Relaxed structures from a DFT study of Co on Ti's site at the prismatic ⟨a⟩ edge dislocation in Ti (P63/mmc)

They can include metastable forms and reference structures, such as a clean host or a free molecule. Learned potentials proposed many of the starting structures, and made any amorphous part.

The host alone in the dipole's cell (Ti648), relaxed in PBEsol:
648
Lattice="39.0903 0 0 1.3669 30.2865 0 0 0 9.1859" pbc="T T T"
Ti 26.391 1.419 0.001
Ti 29.387 1.387 0.001
Ti 32.385 1.411 0.001
Ti 23.411 1.481 0.001
Ti 35.374 1.464 0.001
Ti 38.375 1.549 0.001
Ti 20.425 1.571 0.001
Ti 2.349 1.72 0.001
Ti 17.387 1.73 0.001
Ti 5.351 1.794 0.001
Ti 8.366 1.8 0.001
Ti 11.387 1.804 0.001
Ti 14.396 1.802 0.001
Ti 24.914 3.932 0.001
Ti 27.893 3.876 0.001
Ti 30.874 3.868 0.001
Ti 33.861 3.909 0.001
Ti 21.937 4.013 0.001
Ti 36.849 3.979 0.001
Ti 0.764 4.079 0.001
Ti 18.945 4.114 0.001
Ti 3.854 4.269 0.001
Ti 6.862 4.295 0.001
Ti 9.87 4.295 0.001
Ti 12.877 4.305 0.001
Ti 15.878 4.289 0.001
Ti 26.432 6.398 0.001
Ti 29.382 6.362 0.001
Ti 32.337 6.375 0.001
Ti 35.302 6.436 0.001
Ti 23.477 6.478 0.001
Ti 38.282 6.525 0.001
Ti 2.228 6.642 0.002
Ti 20.506 6.574 0.001
Ti 17.483 6.685 0.001
Ti 5.391 6.898 0.001
Ti 8.375 6.884 0.002
Ti 11.351 6.891 0.001
Ti 14.333 6.92 0.001
Ti 27.943 8.894 0.002
Ti 30.827 8.877 0.002
Ti 33.71 8.913 0.002
Ti 25.071 8.961 0.001
Ti 36.578 8.999 0.001
Ti 22.211 9.059 0.001
Ti 39.424 9.109 0.001
Ti 19.377 9.171 0.001
Ti 3.113 9.296 0.001
Ti 16.602 9.344 0.001
Ti 5.839 9.607 0.001
Ti 8.523 9.632 0
Ti 11.192 9.638 0.001
Ti 13.875 9.627 0
Ti 29.386 11.419 0.002
Ti 32.225 11.43 0.001
Ti 26.554 11.479 0.002
Ti 35.055 11.508 0.001
Ti 23.73 11.575 0.001
Ti 37.87 11.626 0.001
Ti 20.923 11.703 0.001
Ti 1.561 11.802 0.001
Ti 18.141 11.864 0.001
Ti 4.327 12.024 0.001
Ti 15.372 12.058 0
Ti 7.117 12.158 0
Ti 9.85 12.176 0
Ti 12.583 12.172 0
Ti 27.993 14.013 0.002
Ti 30.789 13.97 0.002
Ti 33.586 14.032 0.001
Ti 25.189 14.102 0.001
Ti 36.386 14.142 0.001
Ti 22.401 14.23 0.001
Ti 39.161 14.312 0.001
Ti 19.621 14.385 0.001
Ti 2.85 14.49 0
Ti 16.836 14.532 0
Ti 5.649 14.619 0
Ti 14.035 14.642 0
Ti 8.451 14.713 0
Ti 11.234 14.721 0
Ti 26.632 16.627 0.002
Ti 29.411 16.569 0.002
Ti 32.143 16.573 0.002
Ti 34.925 16.654 0.001
Ti 23.858 16.758 0.001
Ti 37.693 16.821 0.001
Ti 21.082 16.903 0.001
Ti 1.382 16.985 0.001
Ti 18.288 17.034 0.001
Ti 4.19 17.102 0
Ti 15.477 17.133 0
Ti 7.007 17.199 0
Ti 12.66 17.215 0
Ti 9.834 17.254 0
Ti 28.067 19.149 0.002
Ti 30.769 19.231 0.002
Ti 33.469 19.152 0.001
Ti 25.328 19.261 0.001
Ti 36.209 19.306 0.001
Ti 22.557 19.406 0.001
Ti 19.756 19.526 0.001
Ti 38.987 19.47 0.001
Ti 2.712 19.585 0
Ti 16.933 19.625 0.001
Ti 5.546 19.679 0
Ti 8.393 19.741 0
Ti 14.097 19.704 0
Ti 11.25 19.75 0
Ti 34.741 21.741 0.002
Ti 24.06 21.887 0.001
Ti 29.419 21.854 -0.001
Ti 32.104 21.858 0
Ti 37.467 21.935 0.001
Ti 1.205 22.045 0.001
Ti 21.252 21.999 0.001
Ti 4.048 22.138 0
Ti 18.423 22.094 0.001
Ti 6.919 22.209 0
Ti 9.805 22.24 0
Ti 12.692 22.229 0
Ti 15.566 22.176 0
Ti 26.202 24.34 0.001
Ti 35.342 24.343 0.001
Ti 29.25 24.414 0.001
Ti 32.283 24.417 0.001
Ti 23.085 24.453 0.001
Ti 38.474 24.482 0.001
Ti 2.38 24.582 0.001
Ti 17.145 24.63 0.001
Ti 20.097 24.55 0.001
Ti 5.343 24.655 0.001
Ti 8.299 24.702 0.001
Ti 11.252 24.715 0.001
Ti 14.201 24.689 0
Ti 24.738 26.789 0.001
Ti 27.73 26.784 0.001
Ti 30.761 26.801 0.001
Ti 33.795 26.784 0.001
Ti 36.793 26.791 0.001
Ti 21.702 26.947 0.001
Ti 39.858 26.967 0.001
Ti 3.774 27.075 0.001
Ti 6.763 27.138 0.001
Ti 15.732 27.128 0.001
Ti 18.709 27.058 0.001
Ti 9.754 27.17 0.001
Ti 12.748 27.167 0.001
Ti 29.244 29.226 0.001
Ti 32.27 29.224 0.001
Ti 23.264 29.321 0.001
Ti 26.247 29.258 0.001
Ti 35.273 29.253 0.001
Ti 38.268 29.313 0.001
Ti 2.236 29.48 0.001
Ti 20.234 29.476 0.001
Ti 5.241 29.573 0.001
Ti 8.236 29.614 0.001
Ti 11.249 29.622 0.001
Ti 14.257 29.614 0.001
Ti 17.243 29.571 0.001
Ti 24.876 0.684 2.297
Ti 27.874 0.656 2.297
Ti 30.893 0.656 2.297
Ti 33.896 0.685 2.298
Ti 21.885 0.766 2.297
Ti 36.899 0.769 2.297
Ti 0.867 0.935 2.297
Ti 18.854 0.92 2.297
Ti 3.864 1.004 2.297
Ti 6.856 1.041 2.298
Ti 9.875 1.048 2.297
Ti 12.889 1.037 2.297
Ti 15.872 0.995 2.297
Ti 26.385 3.129 2.297
Ti 29.379 3.104 2.298
Ti 32.376 3.125 2.298
Ti 23.403 3.187 2.297
Ti 35.368 3.178 2.298
Ti 20.413 3.292 2.297
Ti 38.373 3.281 2.298
Ti 2.346 3.454 2.298
Ti 5.339 3.489 2.298
Ti 8.357 3.471 2.298
Ti 11.383 3.473 2.298
Ti 14.395 3.491 2.297
Ti 17.376 3.454 2.297
Ti 24.949 5.619 2.298
Ti 27.901 5.572 2.298
Ti 30.855 5.567 2.298
Ti 33.814 5.604 2.298
Ti 22 5.694 2.297
Ti 36.777 5.669 2.298
Ti 0.678 5.772 2.298
Ti 19.022 5.796 2.297
Ti 3.771 5.925 2.298
Ti 6.843 5.861 2.297
Ti 9.865 5.852 2.298
Ti 12.887 5.869 2.297
Ti 15.95 5.94 2.297
Ti 29.377 8.042 2.298
Ti 23.627 8.146 2.298
Ti 26.494 8.072 2.298
Ti 32.266 8.056 2.298
Ti 35.148 8.111 2.298
Ti 20.787 8.239 2.297
Ti 38.003 8.199 2.298
Ti 1.756 8.311 2.298
Ti 17.958 8.35 2.297
Ti 7.155 8.42 2.299
Ti 9.861 8.409 2.297
Ti 12.566 8.43 2.298
Ti 4.507 8.522 2.297
Ti 15.214 8.545 2.297
Ti 27.949 10.547 2.298
Ti 30.805 10.533 2.298
Ti 25.107 10.613 2.298
Ti 33.661 10.571 2.298
Ti 22.278 10.708 2.297
Ti 36.502 10.655 2.298
Ti 19.467 10.822 2.297
Ti 39.326 10.765 2.298
Ti 3.027 10.933 2.297
Ti 8.491 11.03 2.296
Ti 11.216 11.036 2.297
Ti 16.682 10.976 2.297
Ti 5.783 11.105 2.297
Ti 13.925 11.126 2.296
Ti 29.373 13.038 2.298
Ti 26.551 13.103 2.298
Ti 32.21 13.051 2.298
Ti 35.033 13.135 2.298
Ti 23.739 13.198 2.297
Ti 37.844 13.247 2.298
Ti 20.94 13.322 2.297
Ti 1.539 13.408 2.297
Ti 18.159 13.468 2.297
Ti 4.312 13.583 2.297
Ti 15.382 13.616 2.296
Ti 7.101 13.678 2.296
Ti 9.845 13.675 2.296
Ti 12.59 13.691 2.296
Ti 30.781 15.542 2.298
Ti 27.98 15.594 2.298
Ti 33.584 15.616 2.298
Ti 25.184 15.695 2.298
Ti 36.382 15.737 2.298
Ti 22.398 15.835 2.297
Ti 39.16 15.911 2.297
Ti 19.62 15.992 2.297
Ti 2.842 16.089 2.297
Ti 16.835 16.132 2.297
Ti 5.642 16.208 2.297
Ti 14.029 16.231 2.296
Ti 8.444 16.282 2.297
Ti 11.225 16.289 2.296
Ti 29.408 18.083 2.298
Ti 32.136 18.089 2.298
Ti 26.638 18.167 2.298
Ti 34.912 18.2 2.297
Ti 23.875 18.346 2.297
Ti 37.671 18.414 2.297
Ti 21.103 18.516 2.297
Ti 1.352 18.601 2.297
Ti 4.16 18.729 2.297
Ti 18.306 18.656 2.297
Ti 6.988 18.82 2.297
Ti 12.653 18.834 2.296
Ti 15.484 18.759 2.297
Ti 9.82 18.865 2.297
Ti 28.109 20.614 2.298
Ti 30.764 20.632 2.299
Ti 33.421 20.626 2.297
Ti 25.404 20.86 2.297
Ti 36.125 20.92 2.298
Ti 22.653 21.049 2.297
Ti 38.881 21.119 2.297
Ti 2.621 21.238 2.297
Ti 19.839 21.173 2.297
Ti 5.482 21.334 2.297
Ti 16.987 21.276 2.297
Ti 8.358 21.394 2.297
Ti 11.242 21.402 2.297
Ti 14.12 21.356 2.297
Ti 27.789 23.342 2.298
Ti 30.766 23.387 2.298
Ti 33.743 23.351 2.298
Ti 24.65 23.553 2.298
Ti 36.908 23.605 2.297
Ti 21.61 23.662 2.297
Ti 39.953 23.716 2.297
Ti 3.851 23.811 2.297
Ti 15.668 23.846 2.297
Ti 18.626 23.76 2.297
Ti 6.816 23.885 2.297
Ti 9.772 23.919 2.297
Ti 12.721 23.905 2.297
Ti 26.248 25.973 2.297
Ti 29.252 25.974 2.297
Ti 32.269 25.978 2.297
Ti 35.276 25.987 2.297
Ti 23.175 26.124 2.297
Ti 20.179 26.227 2.297
Ti 38.375 26.167 2.297
Ti 2.291 26.268 2.297
Ti 5.279 26.345 2.297
Ti 17.201 26.312 2.297
Ti 8.264 26.399 2.297
Ti 11.247 26.413 2.297
Ti 14.225 26.379 2.297
Ti 24.735 28.515 2.297
Ti 27.734 28.469 2.297
Ti 30.755 28.475 2.297
Ti 33.779 28.474 2.297
Ti 36.784 28.527 2.297
Ti 21.695 28.668 2.297
Ti 39.85 28.698 2.297
Ti 3.763 28.788 2.297
Ti 6.75 28.848 2.297
Ti 15.73 28.832 2.297
Ti 18.706 28.763 2.297
Ti 9.744 28.884 2.297
Ti 12.744 28.878 2.297
Ti 26.391 1.419 4.594
Ti 29.386 1.387 4.594
Ti 32.385 1.41 4.594
Ti 23.411 1.481 4.594
Ti 35.374 1.464 4.594
Ti 38.375 1.549 4.594
Ti 20.425 1.571 4.594
Ti 2.349 1.72 4.594
Ti 17.387 1.73 4.594
Ti 5.351 1.794 4.594
Ti 8.366 1.8 4.594
Ti 11.387 1.803 4.594
Ti 14.396 1.802 4.594
Ti 24.914 3.932 4.594
Ti 27.893 3.875 4.594
Ti 30.874 3.868 4.594
Ti 33.861 3.909 4.594
Ti 21.937 4.013 4.594
Ti 36.849 3.979 4.594
Ti 0.764 4.079 4.594
Ti 18.945 4.114 4.594
Ti 3.854 4.269 4.594
Ti 6.862 4.295 4.594
Ti 9.87 4.295 4.594
Ti 12.877 4.305 4.594
Ti 15.878 4.289 4.594
Ti 26.432 6.398 4.594
Ti 29.382 6.362 4.594
Ti 32.337 6.375 4.594
Ti 35.302 6.436 4.594
Ti 23.477 6.478 4.594
Ti 38.282 6.525 4.594
Ti 2.228 6.642 4.595
Ti 20.506 6.574 4.594
Ti 17.483 6.685 4.594
Ti 5.39 6.898 4.594
Ti 8.375 6.884 4.595
Ti 11.351 6.89 4.594
Ti 14.332 6.92 4.594
Ti 27.943 8.894 4.594
Ti 30.827 8.877 4.595
Ti 33.71 8.913 4.595
Ti 25.071 8.961 4.594
Ti 36.578 9 4.594
Ti 22.211 9.059 4.594
Ti 39.423 9.109 4.594
Ti 19.377 9.171 4.594
Ti 3.113 9.296 4.594
Ti 16.602 9.344 4.594
Ti 5.839 9.607 4.593
Ti 8.523 9.632 4.593
Ti 11.192 9.638 4.594
Ti 13.875 9.628 4.593
Ti 29.386 11.419 4.595
Ti 32.225 11.43 4.594
Ti 26.554 11.479 4.594
Ti 35.055 11.508 4.594
Ti 23.73 11.575 4.594
Ti 37.87 11.626 4.594
Ti 20.923 11.703 4.594
Ti 1.561 11.802 4.594
Ti 18.142 11.864 4.594
Ti 4.327 12.024 4.593
Ti 15.372 12.058 4.593
Ti 7.117 12.158 4.593
Ti 9.85 12.176 4.593
Ti 12.583 12.172 4.593
Ti 27.993 14.013 4.594
Ti 30.789 13.97 4.595
Ti 33.586 14.032 4.594
Ti 25.189 14.102 4.594
Ti 36.386 14.142 4.594
Ti 22.401 14.23 4.594
Ti 39.162 14.312 4.594
Ti 19.621 14.385 4.594
Ti 2.85 14.49 4.593
Ti 16.836 14.532 4.593
Ti 5.649 14.619 4.593
Ti 14.035 14.642 4.593
Ti 8.451 14.713 4.593
Ti 11.234 14.721 4.593
Ti 26.632 16.627 4.595
Ti 29.411 16.569 4.595
Ti 32.144 16.573 4.595
Ti 34.925 16.654 4.594
Ti 23.858 16.758 4.594
Ti 37.693 16.821 4.594
Ti 21.082 16.903 4.594
Ti 1.382 16.985 4.594
Ti 18.288 17.034 4.593
Ti 4.19 17.102 4.593
Ti 15.477 17.133 4.593
Ti 7.007 17.199 4.593
Ti 12.66 17.215 4.593
Ti 9.834 17.254 4.593
Ti 28.067 19.149 4.594
Ti 30.769 19.23 4.595
Ti 33.469 19.152 4.594
Ti 25.328 19.261 4.594
Ti 36.209 19.306 4.594
Ti 22.557 19.406 4.594
Ti 19.756 19.526 4.594
Ti 38.987 19.47 4.594
Ti 2.712 19.585 4.593
Ti 16.933 19.625 4.593
Ti 5.546 19.679 4.593
Ti 8.393 19.741 4.593
Ti 14.097 19.704 4.593
Ti 11.25 19.75 4.593
Ti 26.777 21.735 4.591
Ti 34.741 21.741 4.595
Ti 24.06 21.887 4.593
Ti 29.419 21.854 4.593
Ti 32.104 21.858 4.592
Ti 37.467 21.935 4.594
Ti 1.205 22.045 4.594
Ti 21.252 21.999 4.594
Ti 4.048 22.138 4.593
Ti 18.423 22.094 4.593
Ti 6.919 22.209 4.593
Ti 9.805 22.24 4.593
Ti 12.692 22.229 4.593
Ti 15.567 22.176 4.593
Ti 26.202 24.34 4.594
Ti 35.342 24.343 4.594
Ti 29.249 24.414 4.594
Ti 32.283 24.417 4.594
Ti 23.085 24.453 4.594
Ti 38.474 24.482 4.594
Ti 2.381 24.582 4.593
Ti 17.145 24.63 4.593
Ti 20.098 24.55 4.593
Ti 5.343 24.655 4.593
Ti 8.299 24.702 4.593
Ti 11.252 24.715 4.593
Ti 14.201 24.689 4.593
Ti 24.738 26.789 4.594
Ti 27.73 26.784 4.594
Ti 30.761 26.801 4.594
Ti 33.795 26.784 4.594
Ti 36.793 26.791 4.594
Ti 21.702 26.947 4.594
Ti 39.858 26.966 4.594
Ti 3.774 27.075 4.594
Ti 6.763 27.138 4.594
Ti 15.732 27.128 4.593
Ti 18.709 27.058 4.594
Ti 9.754 27.17 4.594
Ti 12.748 27.167 4.594
Ti 29.244 29.226 4.594
Ti 32.27 29.224 4.594
Ti 23.264 29.321 4.594
Ti 26.247 29.258 4.594
Ti 35.273 29.253 4.594
Ti 38.268 29.313 4.594
Ti 2.236 29.48 4.594
Ti 20.234 29.476 4.594
Ti 5.241 29.573 4.594
Ti 8.236 29.614 4.594
Ti 11.249 29.622 4.594
Ti 14.257 29.614 4.594
Ti 17.243 29.571 4.594
Ti 24.876 0.684 6.89
Ti 27.874 0.656 6.89
Ti 30.893 0.656 6.891
Ti 33.896 0.685 6.891
Ti 21.885 0.766 6.89
Ti 36.899 0.769 6.89
Ti 0.867 0.935 6.891
Ti 18.854 0.92 6.89
Ti 3.864 1.004 6.89
Ti 6.856 1.041 6.891
Ti 9.875 1.048 6.891
Ti 12.889 1.037 6.89
Ti 15.872 0.995 6.89
Ti 26.385 3.129 6.891
Ti 29.379 3.104 6.891
Ti 32.376 3.125 6.891
Ti 23.403 3.187 6.89
Ti 35.368 3.178 6.891
Ti 20.413 3.292 6.89
Ti 38.373 3.281 6.891
Ti 2.346 3.454 6.891
Ti 5.339 3.489 6.891
Ti 8.357 3.471 6.891
Ti 11.383 3.473 6.891
Ti 14.395 3.491 6.89
Ti 17.376 3.454 6.89
Ti 24.949 5.619 6.891
Ti 27.901 5.572 6.891
Ti 30.855 5.567 6.891
Ti 33.814 5.604 6.891
Ti 22 5.694 6.89
Ti 36.777 5.669 6.891
Ti 0.678 5.772 6.891
Ti 19.022 5.796 6.89
Ti 3.771 5.925 6.891
Ti 6.843 5.861 6.89
Ti 9.865 5.852 6.891
Ti 12.887 5.869 6.891
Ti 15.95 5.94 6.89
Ti 29.377 8.042 6.891
Ti 23.627 8.146 6.891
Ti 26.494 8.072 6.891
Ti 32.266 8.056 6.891
Ti 35.148 8.111 6.891
Ti 20.787 8.239 6.89
Ti 38.003 8.199 6.891
Ti 1.756 8.311 6.891
Ti 17.958 8.35 6.89
Ti 7.155 8.42 6.893
Ti 9.861 8.409 6.89
Ti 12.566 8.43 6.89
Ti 4.507 8.522 6.89
Ti 15.214 8.545 6.89
Ti 27.949 10.547 6.891
Ti 30.805 10.533 6.891
Ti 25.107 10.613 6.891
Ti 33.661 10.571 6.891
Ti 22.278 10.708 6.89
Ti 36.502 10.655 6.891
Ti 19.467 10.822 6.89
Ti 39.326 10.765 6.891
Ti 3.027 10.933 6.89
Ti 8.491 11.031 6.889
Ti 11.216 11.037 6.89
Ti 16.682 10.976 6.89
Ti 5.783 11.106 6.889
Ti 13.925 11.126 6.889
Ti 29.373 13.038 6.891
Ti 26.551 13.103 6.891
Ti 32.21 13.05 6.891
Ti 35.033 13.135 6.891
Ti 23.739 13.198 6.891
Ti 37.844 13.247 6.891
Ti 20.94 13.322 6.89
Ti 1.539 13.408 6.89
Ti 18.159 13.468 6.89
Ti 4.312 13.583 6.89
Ti 15.382 13.616 6.889
Ti 7.101 13.678 6.889
Ti 9.845 13.676 6.889
Ti 12.59 13.691 6.889
Ti 30.781 15.541 6.891
Ti 27.98 15.594 6.891
Ti 33.584 15.616 6.891
Ti 25.184 15.696 6.891
Ti 36.382 15.737 6.891
Ti 22.398 15.835 6.89
Ti 39.16 15.911 6.89
Ti 19.62 15.992 6.89
Ti 2.842 16.089 6.89
Ti 16.835 16.132 6.89
Ti 5.642 16.208 6.89
Ti 14.029 16.231 6.889
Ti 8.444 16.282 6.889
Ti 11.225 16.289 6.889
Ti 29.408 18.083 6.891
Ti 32.136 18.089 6.891
Ti 26.638 18.167 6.891
Ti 34.912 18.2 6.89
Ti 23.875 18.346 6.89
Ti 37.671 18.414 6.89
Ti 21.103 18.516 6.89
Ti 1.352 18.601 6.89
Ti 4.16 18.729 6.89
Ti 18.306 18.656 6.89
Ti 6.988 18.82 6.89
Ti 12.653 18.834 6.889
Ti 15.484 18.759 6.89
Ti 9.82 18.865 6.89
Ti 28.108 20.614 6.891
Ti 30.764 20.631 6.891
Ti 33.42 20.626 6.89
Ti 25.404 20.86 6.89
Ti 36.125 20.92 6.891
Ti 22.653 21.049 6.89
Ti 38.881 21.119 6.89
Ti 2.621 21.238 6.89
Ti 19.839 21.173 6.89
Ti 5.482 21.334 6.89
Ti 16.987 21.276 6.89
Ti 8.358 21.394 6.89
Ti 11.242 21.402 6.89
Ti 14.12 21.356 6.89
Ti 27.79 23.341 6.891
Ti 30.766 23.387 6.891
Ti 33.743 23.352 6.891
Ti 24.649 23.554 6.891
Ti 36.907 23.605 6.89
Ti 21.61 23.662 6.89
Ti 39.953 23.716 6.89
Ti 3.851 23.811 6.89
Ti 15.668 23.846 6.89
Ti 18.626 23.76 6.89
Ti 6.816 23.885 6.89
Ti 9.772 23.919 6.89
Ti 12.721 23.905 6.89
Ti 26.248 25.973 6.89
Ti 29.251 25.974 6.89
Ti 32.269 25.978 6.89
Ti 35.276 25.987 6.89
Ti 23.175 26.124 6.89
Ti 20.179 26.227 6.89
Ti 38.375 26.167 6.89
Ti 2.291 26.268 6.89
Ti 5.279 26.345 6.89
Ti 17.201 26.312 6.89
Ti 8.264 26.398 6.89
Ti 11.247 26.413 6.89
Ti 14.225 26.38 6.89
Ti 24.735 28.515 6.89
Ti 27.734 28.469 6.89
Ti 30.755 28.475 6.89
Ti 33.779 28.474 6.89
Ti 36.784 28.527 6.89
Ti 21.695 28.668 6.89
Ti 39.85 28.698 6.89
Ti 3.763 28.788 6.89
Ti 6.75 28.848 6.89
Ti 15.73 28.832 6.89
Ti 18.706 28.763 6.89
Ti 9.744 28.884 6.89
Ti 12.744 28.878 6.89
Ti 26.777 21.735 9.184
